Crystal record: SrHfNb2O8 (C2/m)

This crystal was built from SrHfV2O8 (C2/m; itself a constructed crystal) by replacing V by Nb.

HSE06: hybrid DFT (our DFT code), gave the structure
r2SCAN: meta-GGA DFT (our DFT code), relaxed for itself
HSE12s+SOC: hybrid DFT (our DFT code), relaxed for itself

Computing times, on virtual CPUs of a shared AMD EPYC server
Method | k-points | One run
HSE06 (our DFT code) | 5×5×4 | 39 s on 4 CPUs
r2SCAN (our DFT code) | 5×5×4 | 58 s on 1 CPU
HLE17 (VASP) | 5×5×4 | not given
HSE12s+SOC (our DFT code) | 3×3×2 | 3.3 min on 2 CPUs
HSE06+BSE (VASP) | 5×5×3 | not given
One run is the wall time to compute the 12-atom cell from scratch, at fixed geometry with those k-points, plus any analysis of its bands, orbitals and charges, which differs between methods. Semilocal runs correct the energies, forces and stresses of HSE12s+SOC (our DFT code) for a coarse k-mesh, and a single run's time leaves them out. The time of a method with +BSE in its name includes its semilocal bands and screening, but not the run whose gap it borrows.

HSE12s is a refit of the screened hybrid HSE06, with more exact exchange of half the range.

data_SrHfNb2O8
_symmetry_space_group_name_H-M 'C2/m'
_symmetry_Int_Tables_number 12
_cell_length_a 9.221
_cell_length_b 6.026
_cell_length_c 7.333
_cell_angle_alpha 90
_cell_angle_beta 91.09
_cell_angle_gamma 90
loop_
_atom_site_label
_atom_site_fract_x
_atom_site_fract_y
_atom_site_fract_z
O1 0.2177 0 0.4487
O2 0.2702 0 0.0594
O3 0.0308 0.2381 0.7057
Nb1 0.3571 0 0.2756
Sr1 0 0 0
Hf1 0 0 0.5

Property | Method and value
Band gap (eV) | HSE06 gives 5.72, r2SCAN gives 4.56, HSE12s+SOC gives 6.03
Formation energy (eV/atom) | HSE06 gives −3.035, r2SCAN gives −3.164
Volume per atom (Å³) | HSE06 gives 16.98, r2SCAN gives 16.68, HSE12s+SOC gives 16.80
Bulk modulus (GPa) | HSE12s+SOC gives 55
Harmonic-mean electron mass (m_e) | r2SCAN gives 1.029, HSE12s+SOC gives 0.936
Shear modulus (GPa) | HSE12s+SOC gives 30

In HSE06 the gap is indirect. Excitons were added by the Bethe-Salpeter equation (HSE06+BSE, in VASP), on PBEsol bands moved rigidly to the gap of HSE06. In tests, such excitons' binding energies lay up to 35% above those of published calculations. The ions are held still. In a polar crystal their screening weakens the real binding, at times severalfold if it is well under 1 eV. The equation's k-mesh and limited bands can put its refractive index 5% off, or 10% near the absorption edge. HSE06's gap is often 1 to 3 eV too narrow in a wide-gap crystal, and about 1 eV in a thin film, which puts the excitons too low by as much, and an index up to 15% too high. In HSE06+BSE, the lowest direct exciton's binding energy is 1.20 eV, the lowest bright exciton's energy is 4.64 eV and the mean refractive index at 589 nm is 1.95. The binding energy counts from the smallest direct gap, and that exciton is dark or weak.

At 0 K, HSE06 finds no imaginary vibration at the zone centre, though the machine-learned potential CHGNet 0.3.0+D3(BJ) finds it unstable, with imaginary vibration at the zone centre (down to 36i cm⁻¹).